Relaxed surfaces of Cs7Cu7O16 (Cmcm)

Miller indices refer to the conventional cell with roughly a = 5.1 Å, b = 13.6 Å, c = 43.1 Å. A slab's termination, or an adsorbate's site, needn't be the most stable one. Unless it was free, the lattice is the bulk crystal's, which may come from another functional.

A (001) slab (28 Cs, 28 Cu and 64 O atoms), relaxed in r2SCAN+U:
120
Lattice="7.2584 0 0 -3.4916 9.4437 0 0 0 59.2758" pbc="T T F"
Cs 1.945 0.766 8.79
O 2.298 3.482 9.715
O 0.578 8.428 9.67
O -0.599 7.944 10.301
O 1.11 3.047 10.359
Cu 2.41 3.549 11.546
Cu 0.713 8.374 11.502
O 3.973 4.144 12.218
O 2.291 8.917 12.188
Cs 4.655 7.037 12.517
Cs 6.361 2.401 12.617
O 0.18 8.107 13.205
O 1.873 3.366 13.259
Cu 1.764 8.691 13.931
Cu 3.459 3.967 13.965
O 5.017 4.556 14.673
O 3.317 9.259 14.662
Cs 2.276 0.817 14.883
Cs 0.505 5.567 14.876
O 2.942 3.78 15.69
O 1.234 8.481 15.652
Cu 4.508 4.359 16.429
Cu 2.789 9.064 16.412
O 0.575 0.2 17.187
O -1.189 4.933 17.192
Cs 1.187 3.12 17.968
Cs -0.541 7.842 17.961
O 2.243 8.869 18.147
O 3.978 4.152 18.166
Cu -1.728 4.728 18.92
Cu -3.466 9.442 18.911
O 1.576 0.571 19.673
O -0.176 5.304 19.677
Cs 4.362 1.605 19.868
Cs 2.612 6.328 19.872
O 4.988 4.522 20.646
O 3.244 9.243 20.637
Cu 1.034 0.374 21.408
Cu -0.714 5.1 21.414
O 2.595 0.952 22.163
O 0.848 5.676 22.168
Cs 3.286 3.892 22.958
Cs 1.542 8.615 22.956
O 0.508 0.181 23.158
O -1.237 4.902 23.164
Cu 2.061 0.755 23.883
Cu 0.316 5.478 23.888
O 3.644 1.34 24.62
O 1.899 6.064 24.624
Cs -0.86 2.36 25.3
Cs -2.605 7.082 25.301
O 1.518 0.556 25.618
O -0.226 5.278 25.623
Cu 3.073 1.132 26.321
Cu 1.329 5.855 26.325
O 4.321 1.595 27.596
O 2.577 6.319 27.6
O 3.091 1.141 28.144
O 1.347 5.863 28.148
Cs 3.1 3.827 29.638
Cs 1.354 8.549 29.638
O 3.093 1.142 31.128
O 1.345 5.863 31.132
O 4.323 1.597 31.676
O 2.576 6.317 31.679
Cu 3.075 1.133 32.951
Cu 1.327 5.854 32.955
O 1.52 0.556 33.652
O -0.228 5.278 33.657
Cs -0.859 2.36 33.974
Cs -2.606 7.082 33.976
O 3.645 1.343 34.652
O 1.898 6.062 34.656
Cu 2.062 0.757 35.388
Cu 0.315 5.477 35.393
O 0.509 0.181 36.112
O -1.238 4.903 36.118
Cs 3.287 3.893 36.32
Cs 1.54 8.614 36.318
O 2.594 0.955 37.108
O 0.849 5.673 37.113
Cu 1.032 0.378 37.862
Cu -0.712 5.096 37.868
O 4.99 4.521 38.639
O 3.243 9.244 38.63
Cs 4.358 1.606 39.403
Cs 2.616 6.327 39.408
O 1.57 0.582 39.598
O -0.17 5.293 39.603
Cu 0.018 0.006 40.356
Cu -1.721 4.72 40.364
O 3.988 4.147 41.129
O 2.232 8.874 41.11
Cs 1.205 3.12 41.315
Cs -0.559 7.842 41.308
O 0.557 0.211 42.084
O -1.171 4.922 42.089
Cu 2.763 9.081 42.847
Cu 4.535 4.342 42.864
O 2.98 3.759 43.624
O 1.196 8.502 43.586
Cs 2.251 0.845 44.4
Cs 0.53 5.538 44.393
O 5.063 4.537 44.614
O 3.271 9.277 44.603
Cu 3.51 3.969 45.344
Cu 1.713 8.688 45.311
O 0.127 8.088 46.016
O 1.926 3.385 46.071
Cs 4.615 7.123 46.659
Cs 6.401 2.315 46.758
O 4.036 4.196 47.088
O 2.227 8.866 47.058
Cu 0.664 8.271 47.73
Cu 2.459 3.653 47.774
O -0.636 7.769 48.917
O 1.147 3.223 48.975
O 2.324 3.706 49.606
O 0.553 8.204 49.561
Cs 0.199 5.487 50.485

A (001) slab (14 Cs, 14 Cu and 32 O atoms), relaxed in r2SCAN+U with the first 48 atoms held:
60
Lattice="5.0342 0 0 2.5171 6.8079 0 0 0 57.7827" pbc="T T F"
Cu 5.034 2.176 12.451
O 5.034 0.52 13.175
Cs 2.517 4.413 13.38
O 5.034 2.744 14.171
Cu 5.034 1.079 14.925
O 2.517 6.227 15.695
Cs 5.034 4.625 16.467
O 5.034 1.654 16.662
Cu 0 0 17.421
O 2.517 5.154 18.18
Cs 2.517 2.183 18.375
O 5.034 0.581 19.147
Cu 2.517 5.729 19.916
O 2.517 4.064 20.67
Cs 5.034 2.395 21.462
O 2.517 6.288 21.667
Cu 2.517 4.632 22.391
O 2.517 2.944 23.127
Cs 2.517 0.007 23.805
O 2.517 5.21 24.127
Cu 2.517 3.551 24.828
O 2.517 2.22 26.104
O 2.517 3.531 26.652
Cs 5.034 2.593 28.145
O 2.517 3.531 29.638
O 2.517 2.22 30.186
Cu 2.517 3.551 31.461
O 2.517 5.21 32.163
Cs 2.517 0.007 32.484
O 2.517 2.944 33.163
Cu 2.517 4.632 33.899
O 2.517 6.288 34.623
Cs 5.034 2.395 34.827
O 2.517 4.064 35.619
Cu 2.517 5.729 36.373
O 5.034 0.581 37.143
Cs 2.517 2.183 37.914
O 2.517 5.154 38.11
Cu 0 0 38.869
O 5.034 1.654 39.628
Cs 5.034 4.625 39.823
O 2.517 6.227 40.595
Cu 5.034 1.079 41.364
O 5.034 2.744 42.118
Cs 2.517 4.413 42.91
O 5.034 0.52 43.114
Cu 5.034 2.176 43.839
O 5.034 3.864 44.575
O 5.034 3.328 8.177
O 5.034 4.552 8.727
Cu 5.034 3.239 10.013
O 5.034 1.588 10.723
Cs 2.517 0.007 10.879
O 5.034 3.861 11.709
Cs 2.517 0.027 44.996
O 5.034 1.599 45.595
Cu 5.034 3.29 46.303
O 5.034 4.797 47.434
O 5.034 3.558 48.213
Cs 2.517 4.95 48.665

A (112) slab (42 Cs, 42 Cu and 96 O atoms), relaxed in r2SCAN+U with the first 102 atoms held:
180
Lattice="7.2584 0 0 3.4916 43.923 0 0 0 32.9547" pbc="T T F"
O 4.312 20.558 12.434
Cu 7.97 26.393 12.356
O 3.279 23.101 12.603
O 7.064 41.495 12.589
O 7.952 28.175 12.741
Cs 2.887 12.173 12.797
O 2.268 25.584 12.767
Cs 4.646 34.134 12.801
Cu 6.524 43.234 12.768
O 2.508 1.062 12.955
O 6.721 31.724 13.056
Cs 8.105 17.639 13.227
Cs 6.847 7.621 13.294
O 7.952 31.091 13.383
Cs 6.013 22.684 13.546
O 8.086 43.846 13.494
Cs 9.851 41.465 13.638
Cu 4.062 1.646 13.672
O 3.519 3.384 13.849
Cu 7.97 32.871 13.782
O 7.401 34.577 13.942
O 5.645 2.239 14.401
O 9.526 33.432 14.495
Cu 5.076 3.946 14.562
Cu 8.984 35.171 14.672
Cs 6.687 39.275 14.706
Cs 7.033 14.132 14.797
O 8.452 36.893 14.849
O 5.094 5.725 14.96
Cs 6.199 29.196 15.05
Cs 4.941 19.178 15.116
O 6.325 5.092 15.287
O 3.279 35.754 15.389
Cs 1.141 2.683 15.542
Cs 2.901 24.643 15.547
O 5.094 8.641 15.602
O 3.519 11.233 15.577
Cu 10.013 37.505 15.575
O 2.508 13.715 15.741
O 9.473 39.244 15.754
O 1.476 16.258 15.909
Cu 5.076 10.424 15.988
Cu 4.062 12.885 16.146
O 7.728 18.765 16.08
O 6.325 9.078 16.164
O 6.706 21.279 16.247
Cu 3.033 15.383 16.306
O 4.312 38.133 16.303
O 5.655 23.761 16.396
Cs 6.013 35.737 16.42
Cs 5.287 0.065 16.535
Cu 2.021 17.901 16.477
Cu 3.767 39.862 16.477
O 5.645 12.04 16.559
Cu 8.267 20.418 16.649
O 4.594 14.523 16.708
O 10.48 41.591 16.652
Cu 7.238 22.917 16.809
O 4.976 26.723 16.79
O 3.572 17.036 16.874
O 2.566 19.543 17.045
Cu 6.225 25.378 16.967
O 8.792 22.086 17.214
O 5.318 40.48 17.201
Cs 1.141 11.158 17.408
O 7.781 24.569 17.378
O 6.206 27.16 17.352
Cs 2.901 33.119 17.413
Cu 4.779 42.219 17.379
O 0.763 0.047 17.566
O 4.976 30.709 17.668
Cs 6.359 16.624 17.839
Cs 5.101 6.606 17.905
O 6.206 30.076 17.994
O 6.34 42.831 18.105
Cs 4.267 21.669 18.157
Cs 8.105 40.449 18.249
Cu 2.316 0.631 18.283
Cu 6.225 31.856 18.393
O 1.774 2.369 18.46
O 5.655 33.562 18.553
O 3.899 1.224 19.013
O 7.781 32.417 19.106
Cu 3.33 2.931 19.173
Cu 7.238 34.155 19.283
Cs 4.941 38.26 19.317
Cs 5.287 13.117 19.409
O 6.706 35.878 19.461
O 3.348 4.71 19.572
Cs 3.195 18.162 19.728
Cs 4.453 28.18 19.661
O 4.579 4.077 19.898
O 8.792 34.739 20
Cs 6.654 1.667 20.153
O 3.348 7.626 20.214
O 1.774 10.217 20.188
Cs 8.413 23.628 20.158
Cu 8.267 36.49 20.187
O 8.021 12.7 20.352
O 7.728 38.229 20.365
O 6.988 15.243 20.521
Cu 3.33 9.408 20.599
Cs 6.412 35.09 8.471
O 8.3 32.706 8.803
O 9.547 32.041 8.955
Cu 9.635 33.83 9.367
O 9.056 35.526 9.565
O 3.993 34.439 9.881
Cu 3.435 36.184 10.083
Cs 8.56 40.273 10.07
Cs 1.681 15.09 10.203
O 10.153 37.89 10.35
Cs 6.815 20.207 10.5
Cs 7.773 30.304 10.604
O 5.057 36.798 10.618
Cu 4.509 38.534 10.923
O 5.249 12.26 11.146
O 6.761 9.635 11.234
Cs 4.68 25.521 11.216
O 3.935 40.244 11.191
O 4.229 14.736 11.368
O 3.219 17.253 11.379
Cu 6.803 11.437 11.509
O 6.107 39.2 11.526
Cu 5.836 13.922 11.567
O 2.17 19.764 11.587
Cu 4.819 16.424 11.709
O 8.413 22.267 11.738
O 8.004 10.064 11.771
Cu 3.77 18.918 11.836
O 7.382 24.779 11.827
Cu 5.512 40.902 11.825
Cs 7.144 1.094 11.947
O 7.446 13.092 11.895
Cs 7.742 36.819 11.884
O 6.428 15.596 11.985
O 5.388 18.13 12.09
Cu 2.737 21.412 12.094
O 4.939 42.604 12.108
Cu 8.967 23.915 12.21
O 6.715 27.737 12.173
Cu 2.333 11.886 20.745
O 4.586 8.064 20.782
O 9.853 37.12 20.846
Cu 1.305 14.389 20.86
O 5.912 17.671 20.865
O 4.873 20.205 20.97
Cs 4.156 34.707 21.008
O 3.918 11.022 21.128
Cu 7.53 16.883 21.119
O 3.854 22.709 21.06
Cu 9.28 38.822 21.129
Cs 7.05 42.905 21.071
O 2.887 13.534 21.217
Cu 6.481 19.377 21.246
O 3.296 25.737 21.184
O 1.872 16.037 21.368
Cu 5.464 21.88 21.388
Cu 4.497 24.364 21.446
O 8.685 40.524 21.429
O 8.081 18.548 21.575
O 7.071 21.066 21.586
Cs 6.62 10.281 21.738
O 4.54 26.167 21.721
O 6.051 23.541 21.809
O 3.599 39.48 21.764
Cu 10.283 41.19 22.032
O 9.735 42.927 22.336
Cs 3.527 5.497 22.351
Cs 4.486 15.594 22.455
O 4.639 41.834 22.605
Cs 2.36 20.712 22.752
Cs 6.231 39.451 22.885
Cu 4.098 43.54 22.872
O 7.307 1.362 23.074
O 2.244 0.275 23.389
Cu 1.665 1.971 23.588
O 1.753 3.76 24
O 3 3.095 24.152
Cs 4.888 0.711 24.483

A (110) slab (42 Cs, 42 Cu and 96 O atoms), relaxed in r2SCAN+U with the first 64 atoms held:
180
Lattice="7.2584 0 0 0 42.8958 0 0 0 30.5405" pbc="T T F"
Cs 4.633 6.385 12.907
Cs 4.633 15.063 12.907
Cs 4.646 27.832 12.912
Cs 4.646 36.511 12.912
Cs 6.687 22.402 13.666
O 6.721 30.131 13.679
O 6.721 34.213 13.679
Cs 6.687 41.941 13.666
O 0.143 27.154 13.93
O 0.143 37.19 13.93
Cu 0.712 28.855 14.141
O 0.693 30.679 14.134
O 0.693 33.665 14.134
Cu 0.712 35.488 14.141
O 1.193 24.697 14.319
O 1.193 39.646 14.319
Cs 1.52 4.041 14.44
Cs 1.335 10.724 14.371
Cs 1.52 17.407 14.44
Cu 1.726 26.418 14.516
Cu 1.726 37.926 14.516
O 2.215 22.207 14.697
O 2.268 28.154 14.716
O 2.268 36.19 14.716
O 2.215 42.137 14.697
Cu 2.755 23.943 14.896
Cu 2.755 40.4 14.896
O 3.222 1.726 15.069
O 3.222 19.722 15.069
O 3.279 25.694 15.09
O 3.279 38.65 15.09
Cu 3.767 0 15.27
Cu 3.767 21.448 15.27
O 4.254 4.246 15.45
O 4.254 17.202 15.45
O 4.312 23.174 15.472
O 4.312 41.17 15.472
Cu 4.779 2.496 15.644
Cu 4.779 18.952 15.644
O 5.318 0.759 15.844
O 5.265 6.706 15.824
O 5.265 14.742 15.824
O 5.318 20.689 15.844
Cu 5.808 4.97 16.025
Cu 5.808 16.478 16.025
Cs 6.013 25.489 16.101
Cs 6.013 38.854 16.101
O 6.34 3.249 16.222
O 6.34 18.198 16.222
Cs 6.199 32.172 16.169
Cu 6.821 7.407 16.4
O 6.84 9.231 16.407
O 6.84 12.217 16.407
Cu 6.821 14.04 16.4
O 0.132 5.706 16.61
O 0.132 15.742 16.61
Cs 0.846 0.954 16.874
O 0.812 8.683 16.861
O 0.812 12.765 16.861
Cs 0.846 20.494 16.874
Cs 2.887 6.385 17.629
Cs 2.887 15.063 17.629
Cs 2.901 27.832 17.634
Cs 2.901 36.511 17.634
Cs 6.397 27.862 8.473
Cs 6.397 36.482 8.473
Cs 1.356 22.467 8.833
Cs 1.356 41.877 8.833
O 1.05 30.016 9.212
O 1.05 34.327 9.212
O 1.793 27.09 9.424
O 1.793 37.253 9.424
O 2.293 30.618 9.501
O 2.293 33.726 9.501
Cu 2.368 28.799 9.571
Cu 2.368 35.545 9.571
Cs 3.453 3.97 9.715
Cs 3.453 17.478 9.715
O 2.911 24.645 9.733
O 2.911 39.698 9.733
Cu 3.437 26.376 9.814
Cu 3.437 37.968 9.814
O 3.976 22.189 10.026
O 3.986 28.114 9.996
O 3.986 36.23 9.996
O 3.976 42.154 10.026
Cs 3.077 10.724 10.124
Cu 4.54 23.924 10.111
Cu 4.54 40.42 10.111
O 5.07 25.68 10.204
O 5.07 38.664 10.204
Cu 5.579 0.005 10.437
Cu 5.579 21.443 10.437
O 4.997 1.728 10.484
O 4.997 19.72 10.484
O 6.168 23.162 10.482
O 6.168 41.182 10.482
O 7.19 0.736 10.896
Cu 6.597 2.465 10.938
Cu 6.597 18.983 10.938
O 7.19 20.712 10.896
O 5.987 4.193 10.991
O 5.987 17.255 10.991
O 7.018 6.673 11.205
O 7.018 14.775 11.205
Cu 0.342 4.943 11.282
Cu 0.342 16.505 11.282
O 0.95 3.237 11.359
O 0.95 18.211 11.359
Cs 0.487 25.416 11.424
Cs 0.603 32.172 11.428
Cs 0.487 38.927 11.424
O 1.974 5.702 11.692
Cu 1.335 7.381 11.657
Cu 1.335 14.067 11.657
O 1.974 15.746 11.692
O 1.279 9.205 11.77
O 1.279 12.243 11.77
Cs 2.628 0.906 12.139
O 2.572 8.685 12.124
O 2.572 12.763 12.124
Cs 2.628 20.542 12.139
Cs 4.905 22.354 18.402
O 4.961 30.133 18.417
O 4.961 34.211 18.417
Cs 4.905 41.99 18.402
O 5.559 27.15 18.848
O 6.254 30.653 18.77
O 6.254 33.691 18.77
O 5.559 37.194 18.848
Cu 6.199 28.829 18.883
Cu 6.199 35.515 18.883
Cs 7.046 3.968 19.117
Cs 6.93 10.724 19.112
Cs 7.046 17.479 19.117
O 6.584 24.684 19.181
O 6.584 39.659 19.181
Cu 7.191 26.391 19.259
O 0.515 28.121 19.335
O 0.515 36.222 19.335
Cu 7.191 37.953 19.259
O 1.546 25.641 19.549
O 1.546 38.703 19.549
O 0.343 22.184 19.645
Cu 0.937 23.913 19.602
Cu 0.937 40.431 19.602
O 0.343 42.16 19.645
O 1.365 1.714 20.059
O 1.365 19.734 20.059
Cu 1.954 21.453 20.104
O 2.537 23.176 20.057
O 2.537 41.168 20.057
Cu 1.954 42.891 20.104
O 2.463 4.232 20.336
O 2.463 17.216 20.336
Cu 2.993 2.476 20.429
Cu 2.993 18.972 20.429
Cs 4.456 32.172 20.416
O 3.558 0.741 20.515
O 3.548 6.666 20.544
O 3.548 14.782 20.544
O 3.558 20.707 20.515
Cu 4.096 4.928 20.726
Cu 4.096 16.52 20.726
O 4.622 3.198 20.808
O 4.622 18.25 20.808
Cs 4.081 25.418 20.825
Cs 4.081 38.926 20.825
Cu 5.165 7.351 20.97
O 5.24 9.17 21.04
O 5.24 12.278 21.04
Cu 5.165 14.097 20.97
O 5.74 5.642 21.117
O 5.74 15.806 21.117
O 6.483 8.568 21.329
O 6.483 12.88 21.329
Cs 6.178 1.019 21.708
Cs 6.178 20.429 21.708
Cs 1.137 6.414 22.068
Cs 1.137 15.034 22.068

A (111) slab (42 Cs, 42 Cu and 96 O atoms), relaxed in r2SCAN+U with the first 109 atoms held:
180
Lattice="7.2584 0 0 1.7458 43.1549 0 0 0 32.8022" pbc="T T F"
O 6.34 2.093 12.534
Cu 5.808 3.824 12.527
O 5.265 5.571 12.517
O 7.401 26.104 12.872
O 6.721 29.091 12.948
Cs 4.646 35.517 12.883
Cs 2.592 42.895 12.932
O 1.193 23.62 12.989
O 2.215 21.103 13.092
O 7.391 4.492 13.189
Cu 6.821 6.206 13.166
O 3.222 18.592 13.19
O 4.254 16.046 13.294
Cu 7.97 27.772 13.267
O 6.84 8.018 13.372
O 5.265 13.56 13.397
Cu 1.726 25.309 13.373
O 6.721 33.148 13.395
Cu 2.755 22.807 13.481
O 7.952 29.586 13.46
Cu 3.767 20.286 13.58
O 6.84 10.986 13.699
Cu 4.779 17.764 13.678
O 0.812 7.424 13.765
Cu 5.808 15.263 13.786
O 2.268 27.012 13.763
O 7.952 32.554 13.787
Cu 6.821 12.799 13.892
O 3.279 24.526 13.865
O 4.312 21.98 13.969
Cu 7.97 34.366 13.993
O 7.401 36.08 13.97
O 5.318 19.468 14.067
O 0.812 11.481 14.211
O 6.34 16.952 14.17
Cs 6.687 40.832 14.228
Cs 2.887 5.055 14.276
O 7.391 14.467 14.287
O 2.268 35 14.642
Cu 1.726 36.747 14.632
O 8.452 38.479 14.625
Cs 6.013 24.212 14.847
Cs 0.846 19.162 15.069
Cs 2.887 13.682 15.225
O 3.279 37.404 15.283
Cu 2.755 39.165 15.281
O 2.215 40.913 15.273
Cs 7.033 2.558 15.543
Cs 6.199 30.847 15.647
O 1.476 0.188 15.915
O 4.312 39.867 15.938
Cu 3.767 41.605 15.926
Cs 6.847 9.208 16.206
Cs 6.013 37.497 16.31
Cu 3.033 0.89 16.571
O 2.508 2.651 16.57
Cs 2.901 26.373 16.627
O 5.318 42.297 16.58
Cs 4.941 20.893 16.783
Cs 7.033 15.843 17.005
O 4.594 1.576 17.228
Cu 4.062 3.308 17.22
O 3.519 5.055 17.211
O 5.655 25.588 17.566
O 4.976 28.574 17.641
Cs 2.901 35 17.577
Cs 8.105 42.378 17.625
O 6.706 23.103 17.683
O 7.728 20.587 17.786
O 5.645 3.975 17.883
Cu 5.076 5.689 17.859
O 1.476 18.075 17.884
O 2.508 15.529 17.988
Cu 6.225 27.256 17.961
O 5.094 7.501 18.066
O 3.519 13.043 18.09
Cu 7.238 24.792 18.067
O 4.976 32.631 18.088
Cu 1.009 22.291 18.174
O 6.206 29.069 18.154
Cu 2.021 19.769 18.273
O 5.094 10.469 18.393
Cu 3.033 17.248 18.372
O 6.325 6.907 18.458
Cu 4.062 14.746 18.479
O 7.781 26.495 18.456
O 6.206 32.037 18.48
Cu 5.076 12.283 18.585
O 1.533 24.009 18.558
O 2.566 21.463 18.662
Cu 6.225 33.849 18.687
O 5.655 35.563 18.664
O 3.572 18.952 18.76
O 6.325 10.964 18.905
O 4.594 16.435 18.863
Cs 4.941 40.315 18.921
Cs 1.141 4.538 18.969
O 5.645 13.951 18.981
O 7.781 34.484 19.335
Cu 7.238 36.231 19.326
O 6.706 37.962 19.318
Cs 4.267 23.695 19.541
Cs 6.359 18.645 19.763
Cs 1.141 13.165 19.919
O 1.533 36.888 19.976
Cu 8.267 38.649 19.975
O 7.728 40.396 19.966
Cs 5.287 2.041 20.236
Cs 4.453 30.33 20.34
Cs 6.435 35.994 8.474
O 8.322 33.652 9.03
O 2.31 33.004 9.247
Cu 2.397 34.827 9.481
O 1.813 36.532 9.518
Cs 8.589 41.295 9.455
O 4.014 35.489 9.924
Cu 3.454 37.245 9.943
O 2.908 38.967 10.036
O 5.081 37.922 10.378
Cu 4.525 39.677 10.511
O 3.937 41.4 10.635
Cs 1.627 3.031 10.918
O 6.133 40.415 10.984
Cs 7.789 31.503 11.116
Cu 5.534 42.134 11.113
O 3.202 0.696 11.28
Cs 7.759 38.087 11.688
O 7.129 42.829 11.665
Cu 4.781 1.393 11.881
O 4.209 3.131 12.033
Cs 1.567 9.671 12.079
Cs 6.802 21.444 12.137
Cs 4.693 26.829 12.251
Cs 1.627 16.391 12.372
O 2.596 39.338 20.556
Cu 2.024 41.065 20.648
O 8.683 42.786 20.733
Cs 5.197 8.726 20.951
Cs 4.154 36.981 21.006
O 3.603 41.775 21.199
Cu 1.276 0.35 21.282
O 0.727 2.102 21.391
Cs 1.123 25.994 21.383
Cs 3.143 20.384 21.506
Cs 5.292 15.444 21.677
O 2.882 1.031 21.809
Cu 2.341 2.757 21.906
O 1.783 4.502 21.9
O 3.27 28.13 22.129
O 3.81 25.101 22.297
O 3.971 3.433 22.41
Cu 3.395 5.147 22.408
O 4.819 22.595 22.441
Cs 6.239 41.907 22.353
Cu 4.461 26.78 22.532
O 3.473 6.953 22.633
O 4.512 28.601 22.633
O 5.845 20.054 22.654
Cu 5.42 24.297 22.7
O 1.795 12.599 22.777
O 0.713 15.043 22.815
O 6.871 17.579 22.814
Cu 6.427 21.79 22.805
O 4.711 6.323 22.883
O 7.029 23.508 22.944
O 3.497 10.058 22.995
O 6.007 25.991 22.98
Cu 3.413 11.875 23.127
Cu 2.342 14.313 23.143
Cu 1.237 16.785 23.109
Cu 7.453 19.291 23.054
O 8.028 21.008 23.201
O 4.739 10.633 23.347
Cs 6.64 4.117 23.425
O 2.868 16.023 23.411
O 1.797 18.496 23.394
O 3.985 13.556 23.461
Cs 2.306 23.257 24.182
Cs 6.644 12.714 24.346
Cs 4.417 18.127 24.552
